Relaxed structures from a DFT study of Ti substituting for Ru at the coincidence interface of RuAl(110) with Ti-terminated TiN(111)

They can include metastable forms and reference structures, such as a clean host or a free molecule. Learned potentials proposed many of the starting structures, and made any amorphous part.

A periodic cell (Al78N63Ru77Ti85), relaxed in r2SCAN with the first 68 atoms held:
303
Lattice="-2.9827 8.4365 0 -17.8964 -4.2182 0 0.049 0.2962 22.4024" pbc="T T T"
N -12.57 -0.913 18.349
N -15.535 -0.338 18.343
N -14.607 4.693 18.337
N -14.542 -3.151 18.364
N -17.485 -2.55 18.403
N -9.612 -1.518 18.416
N -18.515 0.248 18.357
N -7.617 0.705 18.439
N -10.617 1.309 18.4
N -13.598 1.882 18.378
N -16.556 2.457 18.387
N -19.497 3.048 18.406
N -8.658 3.514 18.415
N -11.647 4.104 18.364
N -3.623 5.074 18.389
N -6.622 5.694 18.447
N -4.571 7.875 18.431
N -4.587 0.071 18.464
N -2.596 2.283 18.455
N -5.631 2.909 18.454
N -9.627 6.313 18.472
Ti -12.896 -2.577 19.523
Ti -15.791 -1.997 19.533
Ti -11.995 2.434 19.497
Ti -0.883 2.808 19.515
Ti -14.958 3.036 19.514
Ti -12.997 5.222 19.54
Ti -4.922 6.165 19.546
Ti -7.98 -0.923 19.558
Ti -10.929 -0.317 19.562
Ti -13.887 0.222 19.587
Ti -2.849 0.608 19.623
Ti -16.855 0.752 19.596
Ti -5.904 1.201 19.615
Ti -8.972 1.828 19.593
Ti -3.946 3.429 19.582
Ti -17.883 3.623 19.553
Ti -7.011 4.033 19.61
Ti -10.038 4.619 19.611
Ti -1.94 5.539 19.564
Ti -7.95 6.827 19.589
Ti -2.895 8.449 19.572
Ru -15.34 4.634 21.64
Ru -18.453 4.808 21.649
Ru -12.335 0.42 21.672
Ru -9.36 0.365 21.673
Ru -15.378 0.53 21.69
Ru -18.414 0.641 21.697
Ru -0.652 0.641 21.748
Ru -12.19 4.625 21.726
Ru -3.452 4.836 21.716
Ru -6.486 0.363 21.788
Ru -9.165 4.659 21.817
Ru -6.302 4.822 21.774
Al -10.859 -1.746 21.929
Al -13.932 -1.593 21.899
Al -17.003 -1.483 21.92
Ru -3.638 0.549 21.852
Al -13.752 2.548 21.922
Al -10.732 2.527 21.921
Al -16.845 2.63 21.941
Al -7.798 2.546 21.99
Al -4.996 2.647 22.024
Al -2.088 2.718 21.974
Al -19.919 2.755 21.967
Al -10.791 6.669 22.092
Al -4.99 6.977 22.1
Al -7.888 6.814 22.215
Al -16.957 -3.948 1.532
Ru -15.451 -1.876 1.532
Ru -12.427 -1.935 1.527
Al -13.899 0.192 1.482
Al -10.917 0.155 1.501
Al -16.962 0.253 1.473
Ru -15.402 2.315 1.54
Al -16.917 4.439 1.495
Al -13.888 4.383 1.512
Al -2.035 4.487 1.54
Ru -9.43 -1.964 1.6
Ru -18.45 -1.841 1.584
Al -7.938 0.173 1.563
Al -2.051 0.271 1.619
Ru -12.385 2.278 1.556
Ru -9.416 2.281 1.6
Ru -6.462 2.316 1.644
Ru -18.432 2.368 1.557
Ru -3.513 2.358 1.633
Al -10.891 4.368 1.609
Al -4.968 4.456 1.618
Ru -3.511 6.602 1.638
Al -5.016 0.221 1.676
Al -7.906 4.407 1.665
Ru -9.438 6.495 1.731
Ru -6.462 6.569 1.74
Ru -15.473 0.214 3.538
Al -13.925 -1.899 3.648
Ru -18.429 0.231 3.64
Ru -12.423 0.199 3.619
Ru -9.393 0.196 3.607
Ru -18.408 4.448 3.629
Ru -15.409 4.429 3.631
Al -16.938 -1.895 3.676
Al -10.938 -1.908 3.69
Ru -6.474 0.207 3.743
Ru -0.522 0.232 3.688
Al -19.896 2.344 3.721
Al -16.929 2.342 3.665
Al -13.92 2.308 3.664
Al -10.931 2.308 3.713
Al -2.014 2.336 3.741
Ru -12.44 4.4 3.685
Ru -9.444 4.411 3.734
Ru -6.451 4.44 3.748
Ru -3.491 4.45 3.707
Ru -3.497 0.227 3.753
Al -7.943 2.328 3.766
Al -4.982 2.329 3.78
Al -10.947 6.508 3.78
Al -7.962 6.537 3.838
Al -4.968 6.555 3.806
Al -14.087 0.208 5.52
Al -10.779 0.219 5.569
Al -16.93 0.209 5.697
Al -16.911 4.443 5.735
Ru -18.404 -1.911 5.818
Ru -15.43 -1.913 5.753
Ru -9.453 -1.896 5.836
Al -7.962 0.225 5.828
Al -1.988 0.209 5.835
Ru -18.41 2.309 5.805
Ru -15.438 2.338 5.765
Al -19.892 4.421 5.763
Al -13.937 4.441 5.775
Al -10.966 4.424 5.813
Al -7.964 4.444 5.847
Al -1.997 4.418 5.79
Ru -12.428 -1.737 5.897
Al -4.985 0.218 5.871
Ru -12.45 2.172 5.929
Ru -9.45 2.346 5.852
Ru -6.469 2.332 5.895
Ru -3.486 2.313 5.88
Al -4.971 4.428 5.853
Ru -6.462 6.545 5.903
Ru -3.476 6.528 5.865
Ru -9.466 6.556 5.902
Ti -12.434 0.252 7.565
Ru -15.351 0.199 7.767
Al -14 -1.985 7.86
Al -10.859 -1.963 7.947
Al -16.866 -1.944 7.887
Ru -18.378 0.155 7.874
Ru -0.469 0.159 7.926
Ru -9.582 0.272 7.902
Al -16.928 2.299 7.889
Al -14.075 2.438 7.906
Ru -18.409 4.374 7.878
Ru -12.458 4.435 7.932
Ru -15.45 4.478 7.881
Ru -3.459 0.203 7.982
Ru -6.495 0.253 7.992
Al -19.874 2.257 7.97
Al -4.976 2.317 8.026
Al -1.951 2.272 7.979
Al -8 2.371 8.008
Al -10.903 2.475 7.967
Ru -6.487 4.447 7.968
Ru -3.468 4.388 7.955
Ru -9.477 4.518 7.958
Al -4.955 6.51 8.007
Al -10.99 6.602 8.008
Al -7.966 6.585 8.021
Al -13.986 0.255 9.75
Al -16.844 0.089 9.799
Al -11.018 0.414 9.898
Al -19.765 4.33 9.946
Al -1.922 4.295 9.948
Al -16.874 4.404 9.892
Al -14.051 4.507 9.95
Al -1.849 0.103 9.999
Al -4.924 0.211 10.019
Al -8.024 0.356 9.977
Al -5.004 4.419 9.976
Al -11.091 4.536 10.004
Al -8.072 4.52 9.996
Ru -15.23 -1.93 10.078
Ru -12.384 -1.698 10.074
Ru -15.545 2.254 10.142
Ru -12.658 2.371 10.092
Ru -18.201 -2.015 10.163
Ru -18.395 2.211 10.194
Ru -9.623 2.451 10.202
Ru -3.431 6.406 10.221
Ru -6.459 6.528 10.228
Ru -9.506 6.645 10.243
Ru -9.507 -1.763 10.255
Ru -3.386 2.245 10.268
Ru -6.504 2.407 10.273
Ti -12.939 -2.58 12.274
Ti -16.005 -1.992 12.307
Ti -13.883 0.23 12.345
Ti -11.796 2.433 12.307
Ti -1.045 2.824 12.342
Ti -14.824 3.027 12.314
Ti -17.887 3.626 12.334
Ti -12.856 5.225 12.338
Ti -2 5.734 12.349
Ti -4.982 6.302 12.321
Ti -7.948 6.832 12.33
Ti -7.917 -1.067 12.357
Ti -10.86 -0.463 12.384
Ti -3.064 0.615 12.384
Ti -16.915 0.887 12.366
Ti -5.957 1.196 12.393
Ti -8.836 1.826 12.39
Ti -3.954 3.431 12.362
Ti -6.879 4.018 12.403
Ti -9.84 4.618 12.424
Ti -3.059 8.464 12.405
N -11.236 -2.091 13.478
N -14.259 -1.459 13.45
N -17.266 -0.82 13.486
N -9.236 0.133 13.51
N -12.206 0.741 13.453
N -1.37 1.169 13.514
N -15.214 1.36 13.471
N -18.213 1.98 13.524
N -13.176 3.538 13.501
N -2.339 4.007 13.509
N -16.203 4.152 13.458
N -5.28 4.596 13.528
N -19.239 4.77 13.462
N -8.236 5.171 13.539
N -11.213 5.745 13.523
N -6.281 -0.47 13.569
N -4.311 1.769 13.552
N -7.227 2.362 13.581
N -10.188 2.949 13.554
N -3.322 6.806 13.56
N -6.302 7.392 13.574
Ti -14.584 -3.135 14.643
Ti -17.564 -2.522 14.69
Ti -9.568 -1.546 14.707
Ti -12.571 -0.937 14.677
Ti -15.571 -0.322 14.672
Ti -18.566 0.3 14.7
Ti -7.613 0.674 14.747
Ti -10.569 1.275 14.698
Ti -13.539 1.863 14.662
Ti -2.643 2.296 14.722
Ti -16.531 2.487 14.677
Ti -19.522 3.114 14.707
Ti -11.562 4.09 14.73
Ti -14.567 4.702 14.68
Ti -3.64 5.133 14.717
Ti -6.614 5.709 14.726
Ti -9.573 6.295 14.736
Ti -4.631 7.931 14.749
Ti -4.64 0.084 14.772
Ti -5.605 2.892 14.761
Ti -8.569 3.497 14.769
N -12.905 -2.607 15.908
N -15.882 -2.006 15.923
N -10.92 -0.393 15.939
N -13.901 0.205 15.911
N -16.88 0.807 15.927
N -11.911 2.413 15.938
N -14.894 3.012 15.916
N -17.872 3.624 15.931
N -12.908 5.233 15.94
N -7.93 -0.991 15.984
N -2.97 0.623 15.994
N -5.947 1.225 16.009
N -8.926 1.82 15.982
N -0.976 2.822 15.955
N -3.963 3.43 15.984
N -6.942 4.042 16.001
N -9.923 4.641 15.983
N -1.97 5.636 15.957
N -4.956 6.249 15.989
N -7.933 6.849 16.007
N -2.963 8.45 15.961
Ti -14.213 -1.467 17.145
Ti -11.24 -2.058 17.174
Ti -17.205 -0.876 17.168
Ti -6.281 -0.45 17.242
Ti -9.28 0.164 17.217
Ti -12.26 0.758 17.185
Ti -1.291 1.14 17.229
Ti -15.222 1.345 17.191
Ti -18.197 1.921 17.198
Ti -7.269 2.355 17.243
Ti -10.271 2.962 17.192
Ti -13.265 3.556 17.151
Ti -2.312 3.941 17.208
Ti -16.231 4.162 17.155
Ti -5.303 4.565 17.238
Ti -19.194 4.758 17.194
Ti -11.268 5.78 17.224
Ti -3.269 6.755 17.214
Ti -6.264 7.377 17.247
Ti -4.267 1.754 17.273
Ti -8.295 5.193 17.26

A periodic cell (Al78N63Ru77Ti85), relaxed in r2SCAN with the first 68 atoms held:
303
Lattice="-2.9827 8.4365 0 -17.8964 -4.2182 0 0.049 0.2962 22.4024" pbc="T T T"
N -12.57 -0.913 18.349
N -15.535 -0.338 18.343
N -14.607 4.693 18.337
N -14.542 -3.151 18.364
N -17.485 -2.55 18.403
N -9.612 -1.518 18.416
N -18.515 0.248 18.357
N -7.617 0.705 18.439
N -10.617 1.309 18.4
N -13.598 1.882 18.378
N -16.556 2.457 18.387
N -19.497 3.048 18.406
N -8.658 3.514 18.415
N -11.647 4.104 18.364
N -3.623 5.074 18.389
N -6.622 5.694 18.447
N -4.571 7.875 18.431
N -4.587 0.071 18.464
N -2.596 2.283 18.455
N -5.631 2.909 18.454
N -9.627 6.313 18.472
Ti -12.896 -2.577 19.523
Ti -15.791 -1.997 19.533
Ti -11.995 2.434 19.497
Ti -0.883 2.808 19.515
Ti -14.958 3.036 19.514
Ti -12.997 5.222 19.54
Ti -4.922 6.165 19.546
Ti -7.98 -0.923 19.558
Ti -10.929 -0.317 19.562
Ti -13.887 0.222 19.587
Ti -2.849 0.608 19.623
Ti -16.855 0.752 19.596
Ti -5.904 1.201 19.615
Ti -8.972 1.828 19.593
Ti -3.946 3.429 19.582
Ti -17.883 3.623 19.553
Ti -7.011 4.033 19.61
Ti -10.038 4.619 19.611
Ti -1.94 5.539 19.564
Ti -7.95 6.827 19.589
Ti -2.895 8.449 19.572
Ru -15.34 4.634 21.64
Ru -18.453 4.808 21.649
Ru -12.335 0.42 21.672
Ru -9.36 0.365 21.673
Ru -15.378 0.53 21.69
Ru -18.414 0.641 21.697
Ru -0.652 0.641 21.748
Ru -12.19 4.625 21.726
Ru -3.452 4.836 21.716
Ru -6.486 0.363 21.788
Ru -9.165 4.659 21.817
Ru -6.302 4.822 21.774
Al -10.859 -1.746 21.929
Al -13.932 -1.593 21.899
Al -17.003 -1.483 21.92
Ru -3.638 0.549 21.852
Al -13.752 2.548 21.922
Al -10.732 2.527 21.921
Al -16.845 2.63 21.941
Al -7.798 2.546 21.99
Al -4.996 2.647 22.024
Al -2.088 2.718 21.974
Al -19.919 2.755 21.967
Al -10.791 6.669 22.092
Al -4.99 6.977 22.1
Al -7.888 6.814 22.215
Al -16.955 -3.956 1.533
Ru -15.444 -1.883 1.525
Ru -12.425 -1.941 1.523
Al -16.939 0.241 1.505
Al -13.908 0.184 1.487
Al -10.91 0.152 1.504
Ru -15.4 2.304 1.54
Al -16.919 4.43 1.485
Al -13.89 4.376 1.503
Al -2.033 4.479 1.545
Ru -9.43 -1.966 1.6
Ru -18.445 -1.847 1.582
Al -7.957 0.173 1.599
Al -2.048 0.264 1.627
Ru -12.386 2.268 1.553
Ru -9.42 2.274 1.59
Ru -6.463 2.31 1.64
Ru -18.428 2.357 1.56
Ru -3.511 2.351 1.625
Al -10.887 4.363 1.594
Al -4.967 4.45 1.627
Ru -3.509 6.597 1.638
Al -5.016 0.216 1.677
Al -7.901 4.403 1.663
Ru -9.441 6.49 1.733
Ru -6.461 6.561 1.738
Al -16.902 -1.9 3.649
Al -13.925 -1.914 3.639
Ru -18.421 0.213 3.646
Ru -15.42 0.203 3.599
Ru -12.422 0.186 3.61
Ru -18.403 4.426 3.629
Ru -15.418 4.409 3.615
Al -10.942 -1.926 3.677
Ru -9.451 0.181 3.666
Ru -6.478 0.197 3.743
Ru -0.509 0.221 3.692
Al -19.896 2.323 3.727
Al -16.919 2.31 3.658
Al -13.917 2.3 3.652
Al -10.928 2.297 3.699
Al -7.977 2.305 3.727
Al -2.017 2.323 3.729
Ru -12.43 4.397 3.662
Ru -9.447 4.409 3.726
Ru -3.488 4.439 3.714
Ru -3.496 0.214 3.756
Al -4.976 2.32 3.764
Ru -6.46 4.426 3.754
Al -10.957 6.517 3.776
Al -7.956 6.533 3.84
Al -4.967 6.543 3.814
Al -16.91 0.186 5.697
Al -13.931 0.195 5.67
Al -10.937 0.211 5.724
Al -16.91 4.403 5.734
Al -13.936 4.419 5.742
Ru -18.354 -1.938 5.763
Ru -15.407 -1.93 5.752
Ru -12.43 -1.908 5.76
Ru -9.47 -1.899 5.829
Al -7.982 0.206 5.815
Al -1.99 0.194 5.844
Ru -18.397 2.278 5.804
Ru -15.427 2.302 5.754
Ru -12.448 2.321 5.772
Ru -9.464 2.331 5.835
Ru -6.521 2.325 5.828
Al -19.867 4.387 5.775
Al -10.961 4.432 5.804
Al -1.999 4.391 5.81
Al -4.979 0.213 5.88
Ru -3.485 2.296 5.866
Al -7.986 4.447 5.851
Al -4.966 4.413 5.863
Ru -9.472 6.548 5.894
Ru -6.465 6.547 5.921
Ru -3.472 6.501 5.88
Al -13.89 -1.931 7.832
Ru -15.423 0.156 7.772
Ru -12.448 0.235 7.77
Al -13.985 2.32 7.846
Al -1.818 2.269 7.821
Al -16.854 -1.985 7.885
Al -10.948 -1.879 7.904
Ru -18.348 0.144 7.873
Ru -0.462 0.116 7.928
Ru -9.48 0.261 7.896
Al -16.902 2.286 7.884
Al -5.126 2.322 7.859
Al -11.005 2.366 7.904
Ru -18.375 4.369 7.885
Ru -15.419 4.421 7.862
Ru -12.479 4.448 7.903
Ru -6.507 0.223 7.972
Al -19.859 2.221 7.969
Al -8.005 2.358 7.995
Ru -9.507 4.46 7.961
Ru -6.51 4.456 7.963
Al -4.953 6.486 8.013
Al -10.994 6.565 7.991
Al -7.985 6.569 8.017
Ru -3.453 0.331 8.139
Ru -3.469 4.257 8.068
Al -13.946 0.198 9.696
Al -16.829 0.033 9.831
Al -11.047 0.349 9.808
Al -19.752 4.292 9.945
Al -16.822 4.387 9.892
Al -14.03 4.474 9.919
Al -5.106 0.1 10.049
Al -8.013 0.333 9.975
Ti -3.447 2.198 9.962
Al -1.777 4.335 9.977
Al -11.13 4.473 9.99
Al -8.073 4.466 9.997
Al -5.121 4.474 10.014
Ru -15.223 -1.971 10.063
Ru -12.37 -1.782 10.116
Al -1.736 -0.032 10.061
Ru -15.521 2.198 10.144
Ru -12.67 2.353 10.092
Ru -18.26 -2.07 10.162
Ru -9.503 -1.776 10.234
Ru -18.343 2.23 10.179
Ru -9.649 2.392 10.176
Ru -6.436 2.374 10.247
Ru -3.404 6.307 10.23
Ru -9.544 6.544 10.241
Ru -6.484 6.557 10.23
Ti -12.956 -2.577 12.302
Ti -16.002 -1.983 12.296
Ti -13.891 0.236 12.321
Ti -11.8 2.439 12.304
Ti -14.826 3.025 12.303
Ti -17.9 3.637 12.338
Ti -12.867 5.232 12.318
Ti -4.981 6.306 12.337
Ti -7.955 6.831 12.345
Ti -7.921 -1.064 12.355
Ti -10.87 -0.45 12.354
Ti -3.048 0.606 12.405
Ti -16.917 0.899 12.373
Ti -5.943 1.214 12.406
Ti -8.839 1.842 12.371
Ti -1.055 2.837 12.353
Ti -3.956 3.471 12.406
Ti -6.878 4.035 12.42
Ti -9.845 4.624 12.407
Ti -2.001 5.729 12.358
Ti -3.055 8.471 12.412
N -12.211 0.745 13.441
N -16.262 -3.656 13.466
N -11.239 -2.081 13.473
N -14.27 -1.446 13.451
N -17.266 -0.815 13.487
N -9.239 0.141 13.494
N -1.362 1.174 13.524
N -15.216 1.366 13.469
N -18.216 1.987 13.528
N -10.189 2.954 13.548
N -13.18 3.543 13.495
N -2.331 4.017 13.532
N -16.208 4.152 13.457
N -5.282 4.604 13.538
N -8.239 5.174 13.542
N -11.22 5.749 13.513
N -6.284 -0.463 13.564
N -4.306 1.778 13.551
N -7.233 2.368 13.58
N -3.32 6.811 13.565
N -6.301 7.399 13.575
Ti -14.59 -3.132 14.645
Ti -17.56 -2.516 14.693
Ti -9.575 -1.541 14.699
Ti -12.574 -0.927 14.672
Ti -15.569 -0.315 14.671
Ti -18.571 0.303 14.703
Ti -7.614 0.679 14.743
Ti -10.567 1.276 14.689
Ti -13.543 1.865 14.655
Ti -2.647 2.299 14.729
Ti -16.533 2.497 14.678
Ti -19.524 3.119 14.715
Ti -11.566 4.096 14.722
Ti -14.567 4.703 14.67
Ti -3.639 5.132 14.722
Ti -6.612 5.716 14.739
Ti -9.576 6.298 14.732
Ti -4.635 0.094 14.769
Ti -5.599 2.895 14.759
Ti -8.573 3.504 14.767
Ti -4.634 7.935 14.755
N -12.905 -2.603 15.907
N -15.883 -2.001 15.924
N -10.921 -0.389 15.933
N -13.901 0.209 15.91
N -16.88 0.81 15.929
N -11.912 2.415 15.932
N -14.893 3.016 15.915
N -17.873 3.628 15.934
N -12.909 5.237 15.934
N -7.934 -0.988 15.98
N -2.971 0.626 15.998
N -5.949 1.226 16.009
N -8.929 1.822 15.977
N -0.977 2.825 15.958
N -3.962 3.433 15.988
N -6.942 4.042 16.003
N -9.926 4.644 15.981
N -1.968 5.641 15.963
N -4.955 6.251 15.995
N -7.935 6.852 16.008
N -2.963 8.454 15.964
Ti -14.214 -1.465 17.144
Ti -13.266 3.558 17.149
Ti -11.239 -2.056 17.171
Ti -17.205 -0.874 17.17
Ti -6.282 -0.45 17.242
Ti -9.281 0.165 17.215
Ti -12.26 0.76 17.182
Ti -1.289 1.141 17.23
Ti -15.221 1.346 17.189
Ti -18.194 1.924 17.203
Ti -7.272 2.357 17.242
Ti -10.272 2.962 17.189
Ti -2.311 3.944 17.213
Ti -16.23 4.164 17.154
Ti -5.303 4.566 17.241
Ti -19.192 4.76 17.197
Ti -11.269 5.781 17.223
Ti -3.27 6.756 17.219
Ti -6.266 7.379 17.25
Ti -4.269 1.754 17.275
Ti -8.297 5.194 17.261

A periodic cell (Al78N63Ru77Ti85), relaxed in r2SCAN with the first 68 atoms held:
303
Lattice="-2.9827 8.4365 0 -17.8964 -4.2182 0 0.049 0.2962 22.4024" pbc="T T T"
N -12.57 -0.913 18.349
N -15.535 -0.338 18.343
N -14.607 4.693 18.337
N -14.542 -3.151 18.364
N -17.485 -2.55 18.403
N -9.612 -1.518 18.416
N -18.515 0.248 18.357
N -7.617 0.705 18.439
N -10.617 1.309 18.4
N -13.598 1.882 18.378
N -16.556 2.457 18.387
N -19.497 3.048 18.406
N -8.658 3.514 18.415
N -11.647 4.104 18.364
N -3.623 5.074 18.389
N -6.622 5.694 18.447
N -4.571 7.875 18.431
N -4.587 0.071 18.464
N -2.596 2.283 18.455
N -5.631 2.909 18.454
N -9.627 6.313 18.472
Ti -12.896 -2.577 19.523
Ti -15.791 -1.997 19.533
Ti -11.995 2.434 19.497
Ti -0.883 2.808 19.515
Ti -14.958 3.036 19.514
Ti -12.997 5.222 19.54
Ti -4.922 6.165 19.546
Ti -7.98 -0.923 19.558
Ti -10.929 -0.317 19.562
Ti -13.887 0.222 19.587
Ti -2.849 0.608 19.623
Ti -16.855 0.752 19.596
Ti -5.904 1.201 19.615
Ti -8.972 1.828 19.593
Ti -3.946 3.429 19.582
Ti -17.883 3.623 19.553
Ti -7.011 4.033 19.61
Ti -10.038 4.619 19.611
Ti -1.94 5.539 19.564
Ti -7.95 6.827 19.589
Ti -2.895 8.449 19.572
Ru -15.34 4.634 21.64
Ru -18.453 4.808 21.649
Ru -12.335 0.42 21.672
Ru -9.36 0.365 21.673
Ru -15.378 0.53 21.69
Ru -18.414 0.641 21.697
Ru -0.652 0.641 21.748
Ru -12.19 4.625 21.726
Ru -3.452 4.836 21.716
Ru -6.486 0.363 21.788
Ru -9.165 4.659 21.817
Ru -6.302 4.822 21.774
Al -10.859 -1.746 21.929
Al -13.932 -1.593 21.899
Al -17.003 -1.483 21.92
Ru -3.638 0.549 21.852
Al -13.752 2.548 21.922
Al -10.732 2.527 21.921
Al -16.845 2.63 21.941
Al -7.798 2.546 21.99
Al -4.996 2.647 22.024
Al -2.088 2.718 21.974
Al -19.919 2.755 21.967
Al -10.791 6.669 22.092
Al -4.99 6.977 22.1
Al -7.888 6.814 22.215
Al -16.953 -3.954 1.534
Ru -15.446 -1.881 1.53
Ru -12.422 -1.938 1.522
Al -16.935 0.243 1.511
Al -13.907 0.185 1.493
Al -10.904 0.153 1.507
Ru -15.396 2.303 1.534
Ru -12.377 2.268 1.545
Al -16.916 4.432 1.486
Al -13.885 4.377 1.499
Al -2.028 4.482 1.547
Ru -9.426 -1.964 1.599
Ru -18.442 -1.843 1.584
Al -7.952 0.172 1.6
Al -2.042 0.267 1.625
Ru -9.41 2.275 1.596
Ru -6.459 2.31 1.645
Ru -18.424 2.358 1.551
Ru -3.508 2.354 1.633
Al -10.878 4.363 1.593
Al -4.962 4.452 1.626
Ru -3.507 6.598 1.632
Al -5.014 0.218 1.675
Al -7.899 4.402 1.661
Ru -9.437 6.491 1.732
Ru -6.462 6.564 1.732
Al -13.918 -1.912 3.642
Ru -15.418 0.202 3.608
Ru -12.412 0.185 3.611
Al -16.917 2.316 3.639
Al -13.891 2.298 3.625
Ru -18.4 4.436 3.628
Ru -15.405 4.412 3.61
Al -16.918 -1.895 3.68
Al -10.929 -1.921 3.676
Ru -18.416 0.214 3.653
Ru -9.436 0.188 3.67
Ru -6.469 0.201 3.745
Ru -0.507 0.23 3.694
Al -19.889 2.334 3.702
Al -10.917 2.299 3.697
Al -2.005 2.328 3.747
Ru -12.417 4.402 3.655
Ru -9.434 4.409 3.731
Ru -3.479 4.441 3.716
Ru -3.492 0.224 3.751
Al -7.949 2.308 3.757
Al -4.973 2.324 3.78
Ru -6.453 4.426 3.752
Al -10.946 6.52 3.773
Al -7.951 6.534 3.833
Al -4.977 6.549 3.781
Al -16.92 0.196 5.724
Al -13.917 0.189 5.68
Al -10.922 0.213 5.73
Ru -15.385 2.308 5.697
Al -16.898 4.413 5.725
Al -13.911 4.43 5.736
Ru -18.384 -1.911 5.835
Ru -15.404 -1.924 5.758
Ru -12.413 -1.907 5.757
Ru -9.447 -1.89 5.828
Al -7.961 0.218 5.822
Al -1.983 0.208 5.837
Ru -18.395 2.297 5.77
Ru -12.43 2.322 5.763
Ru -9.448 2.335 5.841
Al -19.871 4.411 5.779
Al -10.95 4.433 5.801
Al -1.972 4.411 5.821
Ru -3.496 6.519 5.815
Al -4.969 0.213 5.869
Ru -6.471 2.321 5.889
Ru -3.474 2.31 5.885
Al -7.961 4.436 5.856
Al -4.97 4.413 5.855
Ru -9.459 6.547 5.893
Ru -6.458 6.536 5.901
Al -16.806 2.312 7.709
Al -13.874 -1.927 7.82
Ru -15.415 0.158 7.785
Ru -12.432 0.237 7.778
Al -19.939 2.29 7.813
Al -13.971 2.316 7.822
Al -16.848 -1.976 7.891
Al -10.923 -1.868 7.896
Ru -0.464 0.165 7.928
Ru -9.46 0.267 7.904
Al -10.998 2.368 7.903
Ru -18.357 4.328 7.926
Ru -15.391 4.43 7.853
Ru -12.458 4.451 7.902
Ru -6.479 0.235 7.976
Ru -3.451 0.184 7.988
Ru -18.358 0.26 8.04
Al -4.971 2.304 8.016
Al -1.942 2.278 7.985
Al -7.99 2.364 8.005
Ru -6.478 4.437 7.975
Ru -3.459 4.384 7.958
Ru -9.495 4.464 7.955
Al -4.937 6.5 7.998
Al -10.97 6.578 7.996
Al -7.969 6.551 8.013
Al -13.925 0.19 9.697
Al -11.03 0.365 9.812
Al -16.673 -0.113 9.9
Al -19.789 4.373 9.945
Al -16.735 4.431 9.903
Al -13.997 4.49 9.912
Al -1.828 0.072 10.008
Al -4.953 0.164 10.01
Al -7.984 0.351 9.981
Ti -18.286 2.079 9.959
Al -2.053 4.169 10.022
Al -4.982 4.413 9.978
Al -11.108 4.5 9.989
Al -8.079 4.484 9.988
Ru -15.157 -2.028 10.075
Ru -12.325 -1.774 10.122
Ru -15.676 2.184 10.114
Ru -12.707 2.356 10.096
Ru -18.222 -2.017 10.176
Ru -9.471 -1.761 10.235
Ru -9.66 2.409 10.182
Ru -3.305 6.388 10.212
Ru -6.438 6.507 10.219
Ru -9.494 6.601 10.239
Ru -3.44 2.161 10.27
Ru -6.498 2.407 10.27
Ti -12.956 -2.566 12.311
Ti -16.005 -1.982 12.304
Ti -13.904 0.234 12.321
Ti -11.808 2.438 12.297
Ti -14.844 3.029 12.305
Ti -12.875 5.23 12.319
Ti -4.982 6.306 12.321
Ti -7.951 6.827 12.33
Ti -7.926 -1.066 12.35
Ti -10.878 -0.45 12.357
Ti -3.059 0.614 12.382
Ti -16.934 0.884 12.403
Ti -5.951 1.195 12.393
Ti -8.84 1.834 12.37
Ti -1.042 2.84 12.367
Ti -3.965 3.425 12.372
Ti -17.887 3.653 12.356
Ti -6.876 4.018 12.4
Ti -9.847 4.622 12.413
Ti -2.011 5.719 12.404
Ti -3.054 8.469 12.412
N -12.217 0.746 13.438
N -16.262 -3.653 13.47
N -11.241 -2.08 13.478
N -14.272 -1.443 13.459
N -17.267 -0.82 13.506
N -9.243 0.138 13.494
N -1.372 1.171 13.521
N -15.225 1.368 13.47
N -18.22 1.989 13.536
N -10.195 2.952 13.544
N -13.189 3.545 13.489
N -2.349 4.006 13.527
N -16.212 4.155 13.457
N -5.284 4.598 13.531
N -8.241 5.17 13.535
N -11.224 5.746 13.511
N -6.284 -0.471 13.562
N -4.312 1.766 13.559
N -7.231 2.361 13.574
N -3.322 6.807 13.566
N -6.301 7.387 13.572
Ti -14.585 -3.129 14.653
Ti -17.563 -2.52 14.694
Ti -9.576 -1.543 14.699
Ti -12.575 -0.924 14.677
Ti -15.571 -0.316 14.678
Ti -18.57 0.311 14.719
Ti -7.614 0.675 14.74
Ti -10.569 1.278 14.688
Ti -13.545 1.865 14.653
Ti -2.648 2.295 14.729
Ti -16.544 2.498 14.682
Ti -19.525 3.117 14.714
Ti -11.571 4.094 14.721
Ti -14.576 4.703 14.673
Ti -3.651 5.13 14.729
Ti -6.619 5.706 14.726
Ti -9.579 6.295 14.731
Ti -4.643 0.082 14.77
Ti -5.612 2.892 14.763
Ti -8.575 3.498 14.762
Ti -4.633 7.93 14.753
N -12.906 -2.602 15.911
N -15.885 -2.002 15.927
N -10.922 -0.389 15.933
N -13.902 0.211 15.911
N -16.881 0.811 15.936
N -11.914 2.415 15.931
N -14.897 3.016 15.916
N -17.874 3.628 15.936
N -12.911 5.235 15.934
N -7.935 -0.99 15.979
N -2.973 0.623 15.995
N -5.95 1.223 16.007
N -8.929 1.82 15.976
N -0.979 2.823 15.961
N -3.967 3.429 15.987
N -6.946 4.041 16
N -9.929 4.641 15.978
N -1.974 5.64 15.967
N -4.962 6.249 15.992
N -7.937 6.847 16.005
N -2.965 8.452 15.965
Ti -14.212 -1.464 17.147
Ti -13.265 3.559 17.15
Ti -11.241 -2.057 17.169
Ti -17.206 -0.875 17.173
Ti -6.283 -0.451 17.24
Ti -9.282 0.164 17.213
Ti -12.262 0.761 17.181
Ti -1.291 1.14 17.231
Ti -15.222 1.347 17.19
Ti -18.197 1.923 17.203
Ti -7.273 2.355 17.24
Ti -10.274 2.963 17.189
Ti -2.314 3.941 17.213
Ti -16.23 4.164 17.16
Ti -5.305 4.564 17.239
Ti -19.194 4.76 17.196
Ti -11.268 5.78 17.223
Ti -3.27 6.755 17.217
Ti -6.266 7.377 17.247
Ti -4.27 1.753 17.273
Ti -8.297 5.193 17.258
